Relaxed structures: In0.0625Ga0.9375As/Al0.5625Ga0.4375As on GaAs(001)

Each layer is strained to the substrate's lattice, and an alloy is one quasirandom cell.

A superlattice of the two layers (Al13As48Ga33In2), relaxed in r2SCAN:
96
Lattice="7.9917 0 0 0 7.9917 0 0 0 34.1112" pbc="T T T"
Ga 3.998 0 0.738
In 7.991 0.003 0.721
Ga 3.997 3.996 0.736
Ga 7.99 3.997 0.724
As 2.085 0.001 2.236
As 5.907 0 2.237
As 1.995 3.996 2.154
As 5.996 3.998 2.156
Ga 2.012 2.015 3.603
Ga 5.98 2.015 3.603
Ga 2.012 5.978 3.603
Ga 5.981 5.978 3.604
As 0 1.999 5.005
As 3.996 2.012 5.026
As 0.001 5.993 5.005
As 3.996 5.981 5.026
Ga 0 0 6.427
Ga 3.996 0 6.428
Ga 0 3.996 6.426
Ga 3.996 3.996 6.428
As 1.999 0 7.849
As 5.993 0 7.849
As 2.011 3.996 7.829
As 5.981 3.996 7.829
Ga 2.014 2.012 9.251
Ga 5.978 2.012 9.251
Ga 2.014 5.981 9.252
Ga 5.978 5.981 9.252
As 0 2.084 10.619
As 0 5.908 10.619
As 3.996 1.996 10.7
As 3.996 5.997 10.7
In 0 0 12.135
Ga 3.996 0 12.132
Ga 0 3.996 12.117
Ga 3.996 3.996 12.12
As 1.999 3.996 13.543
As 5.993 3.996 13.543
As 2.093 0 13.64
As 5.899 0.001 13.64
Ga 2.018 2.022 15
Ga 5.974 2.022 15
Ga 2.018 5.97 15
Ga 5.973 5.97 14.998
As 0 2.001 16.396
As 3.996 2.019 16.438
As 3.997 5.972 16.436
As 7.99 5.991 16.394
Al 0.001 3.998 17.811
Al 0.001 7.99 17.809
Al 3.995 7.99 17.826
Ga 3.996 3.997 17.861
As 1.994 0.002 19.232
As 5.998 -0.001 19.231
As 1.984 3.993 19.245
As 6.007 3.995 19.244
Al 1.996 1.997 20.654
Ga 5.996 1.998 20.657
Ga 1.996 5.992 20.652
Ga 5.996 5.992 20.654
As 0.002 1.994 22.07
As 3.994 1.994 22.067
As 0 5.998 22.07
As 3.996 5.998 22.066
Al 3.998 0 23.484
Al 7.991 0 23.485
Ga 3.997 3.997 23.477
Ga 7.991 3.998 23.477
As 1.997 0 24.893
As 5.995 0.001 24.894
As 1.997 3.995 24.898
As 5.995 3.992 24.898
Al 1.994 1.995 26.309
Al 5.998 1.993 26.314
Al 1.993 5.996 26.305
Ga 5.996 5.993 26.308
As 0.001 1.995 27.734
As 3.995 1.985 27.715
As 0.002 5.996 27.733
As 3.993 6.006 27.715
Al 0 3.997 29.142
Ga 3.997 3.997 29.106
Al 0 7.99 29.157
Al 3.997 7.99 29.151
As 2.019 3.992 30.531
As 5.973 3.995 30.532
As 2.002 0 30.571
As 5.991 0 30.571
Al 2.021 2.014 31.967
Ga 5.969 2.017 31.971
Ga 2.02 5.972 31.966
Ga 5.97 5.975 31.967
As 0.002 2.096 33.324
As -0.001 5.902 33.328
As 3.993 1.998 33.423
As 3.996 5.993 33.423
